Relaxed surfaces of CoNi4Sb4Te (Cmcm)

Miller indices refer to the conventional cell with roughly a = 3.9 Å, b = 34.0 Å, c = 5.2 Å. A slab's termination, or an adsorbate's site, needn't be the most stable one. Unless it was free, the lattice is the bulk crystal's, which may come from another functional.

A (010) slab (4 Co, 16 Ni, 16 Sb and 4 Te atoms), relaxed in r2SCAN with the first 30 atoms held:
40
Lattice="5.1493 0 0 0 7.9116 0 0 0 30.2439" pbc="T T F"
Te 3.862 0.006 5.865
Te 3.862 3.961 5.865
Co 2.606 1.983 7.141
Co 5.118 1.983 7.141
Co 2.606 5.939 7.141
Co 5.118 5.939 7.141
Te 1.287 0.006 8.244
Te 1.287 3.962 8.244
Sb 3.862 1.987 9.433
Sb 3.862 5.943 9.433
Ni 2.578 0.008 10.565
Ni 5.146 0.008 10.565
Ni 2.578 3.964 10.565
Ni 5.146 3.964 10.565
Sb 1.287 1.984 11.692
Sb 1.287 5.94 11.692
Sb 3.862 0.012 12.824
Sb 3.862 3.968 12.824
Ni 2.575 1.988 13.95
Ni 5.149 1.988 13.95
Ni 2.575 5.943 13.95
Ni 5.149 5.943 13.95
Sb 1.287 0.007 15.072
Sb 1.287 3.963 15.072
Sb 3.862 1.997 16.215
Sb 3.862 5.953 16.215
Ni 0.001 0.016 17.337
Ni 2.574 0.016 17.337
Ni 0.001 3.972 17.337
Ni 2.574 3.972 17.337
Sb 1.287 1.994 18.396
Sb 1.287 5.95 18.396
Sb 3.862 0.017 19.725
Sb 3.862 3.973 19.725
Ni 0.04 1.995 20.604
Ni 2.534 1.995 20.604
Ni 0.04 5.951 20.604
Ni 2.534 5.951 20.604
Sb 1.287 0.017 21.749
Sb 1.287 3.973 21.749

A (010) slab with H added as an adsorbate (4 Co, 1 H, 16 Ni, 16 Sb and 4 Te atoms), relaxed in r2SCAN with the first 30 atoms held:
41
Lattice="5.1493 0 0 0 7.9116 0 0 0 30.2439" pbc="T T F"
Te 3.862 0.006 5.865
Te 3.862 3.961 5.865
Co 2.606 1.983 7.141
Co 5.118 1.983 7.141
Co 2.606 5.939 7.141
Co 5.118 5.939 7.141
Te 1.287 0.006 8.244
Te 1.287 3.962 8.244
Sb 3.862 1.987 9.433
Sb 3.862 5.943 9.433
Ni 2.578 0.008 10.565
Ni 5.146 0.008 10.565
Ni 2.578 3.964 10.565
Ni 5.146 3.964 10.565
Sb 1.287 1.984 11.692
Sb 1.287 5.94 11.692
Sb 3.862 0.012 12.824
Sb 3.862 3.968 12.824
Ni 2.575 1.988 13.95
Ni 5.149 1.988 13.95
Ni 2.575 5.943 13.95
Ni 5.149 5.943 13.95
Sb 1.287 0.007 15.072
Sb 1.287 3.963 15.072
Sb 3.862 1.997 16.215
Sb 3.862 5.953 16.215
Ni 0.001 0.016 17.337
Ni 2.574 0.016 17.337
Ni 0.001 3.972 17.337
Ni 2.574 3.972 17.337
Sb 1.287 1.994 18.439
Sb 1.287 5.95 18.396
Sb 3.862 3.991 19.675
Sb 3.862 7.911 19.675
Ni 0.037 5.951 20.597
Ni 2.539 5.951 20.596
Ni 0 1.995 20.707
Ni 2.575 1.995 20.707
H 3.862 1.995 21.699
Sb 1.288 4.012 21.773
Sb 1.288 7.89 21.774

A (010) slab with H added as an adsorbate (4 Co, 1 H, 16 Ni, 16 Sb and 4 Te atoms), relaxed in r2SCAN with the first 32 atoms held:
41
Lattice="5.1493 0 0 0 7.9116 0 0 0 30.2439" pbc="T T F"
Sb 1.287 0.016 5.954
Sb 1.287 3.972 5.954
Ni 0.035 1.994 7.092
Ni 2.54 1.994 7.092
Ni 0.035 5.949 7.092
Ni 2.54 5.949 7.092
Sb 3.862 0.016 8
Sb 3.862 3.972 8
Sb 1.287 1.992 9.281
Sb 1.287 5.948 9.281
Ni 0.001 0.016 10.407
Ni 2.574 0.016 10.407
Ni 0.001 3.972 10.407
Ni 2.574 3.972 10.407
Sb 3.862 1.997 11.529
Sb 3.862 5.953 11.529
Sb 1.287 0.007 12.672
Sb 1.287 3.963 12.672
Ni 2.575 1.988 13.794
Ni 5.149 1.988 13.794
Ni 2.575 5.943 13.794
Ni 5.149 5.943 13.794
Sb 3.862 0.012 14.919
Sb 3.862 3.968 14.919
Sb 1.287 1.984 16.052
Sb 1.287 5.94 16.052
Ni 2.578 0.008 17.179
Ni 5.146 0.008 17.179
Ni 2.578 3.964 17.179
Ni 5.146 3.964 17.179
Sb 3.862 1.987 18.311
Sb 3.862 5.943 18.311
Te 1.288 0.011 19.468
Te 1.288 3.961 19.468
Co 2.603 1.986 20.583
Co 5.12 1.986 20.583
Co 2.585 5.942 20.604
Co 5.138 5.942 20.604
H 1.288 5.942 21.626
Te 3.86 0.018 21.845
Te 3.859 3.953 21.845

A (010) slab with S added as an adsorbate (4 Co, 16 Ni, 1 S, 16 Sb and 4 Te atoms, net moment 0.8 μB), relaxed in r2SCAN with the first 32 atoms held:
41
Lattice="5.1493 0 0 0 7.9116 0 0 0 30.2439" pbc="T T F"
Sb 1.287 0.016 5.954
Sb 1.287 3.972 5.954
Ni 0.035 1.994 7.092
Ni 2.54 1.994 7.092
Ni 0.035 5.949 7.092
Ni 2.54 5.949 7.092
Sb 3.862 0.016 8
Sb 3.862 3.972 8
Sb 1.287 1.992 9.281
Sb 1.287 5.948 9.281
Ni 0.001 0.016 10.407
Ni 2.574 0.016 10.407
Ni 0.001 3.972 10.407
Ni 2.574 3.972 10.407
Sb 3.862 1.997 11.529
Sb 3.862 5.953 11.529
Sb 1.287 0.007 12.672
Sb 1.287 3.963 12.672
Ni 2.575 1.988 13.794
Ni 5.149 1.988 13.794
Ni 2.575 5.943 13.794
Ni 5.149 5.943 13.794
Sb 3.862 0.012 14.919
Sb 3.862 3.968 14.919
Sb 1.287 1.984 16.052
Sb 1.287 5.94 16.052
Ni 2.578 0.008 17.179
Ni 5.146 0.008 17.179
Ni 2.578 3.964 17.179
Ni 5.146 3.964 17.179
Sb 3.862 1.987 18.311
Sb 3.862 5.943 18.311
Te 1.291 0.014 19.452
Te 1.291 3.957 19.451
Co 2.562 1.986 20.527
Co 5.126 1.985 20.567
Co 2.646 5.943 20.668
Co 5.14 5.939 20.791
Te 3.792 0.18 21.873
Te 3.792 3.792 21.872
S 1.352 5.941 22.405

A (010) slab with S added as an adsorbate (4 Co, 16 Ni, 1 S, 16 Sb and 4 Te atoms), relaxed in r2SCAN with the first 30 atoms held:
41
Lattice="5.1493 0 0 0 7.9116 0 0 0 30.2439" pbc="T T F"
Te 3.862 0.006 5.865
Te 3.862 3.961 5.865
Co 2.606 1.983 7.141
Co 5.118 1.983 7.141
Co 2.606 5.939 7.141
Co 5.118 5.939 7.141
Te 1.287 0.006 8.244
Te 1.287 3.962 8.244
Sb 3.862 1.987 9.433
Sb 3.862 5.943 9.433
Ni 2.578 0.008 10.565
Ni 5.146 0.008 10.565
Ni 2.578 3.964 10.565
Ni 5.146 3.964 10.565
Sb 1.287 1.984 11.692
Sb 1.287 5.94 11.692
Sb 3.862 0.012 12.824
Sb 3.862 3.968 12.824
Ni 2.575 1.988 13.95
Ni 5.149 1.988 13.95
Ni 2.575 5.943 13.95
Ni 5.149 5.943 13.95
Sb 1.287 0.007 15.072
Sb 1.287 3.963 15.072
Sb 3.862 1.997 16.215
Sb 3.862 5.953 16.215
Ni 0.001 0.016 17.337
Ni 2.574 0.016 17.337
Ni 0.001 3.972 17.337
Ni 2.574 3.972 17.337
Sb 1.287 5.95 18.396
Sb 1.29 1.994 18.457
Sb 3.863 3.987 19.65
Sb 3.863 0.008 19.651
Ni 0.032 5.953 20.583
Ni 2.545 5.953 20.58
Ni 0.033 1.996 20.73
Ni 2.549 2 20.742
Sb 1.284 4.04 21.816
Sb 1.286 7.867 21.812
S 3.875 2.01 22.468
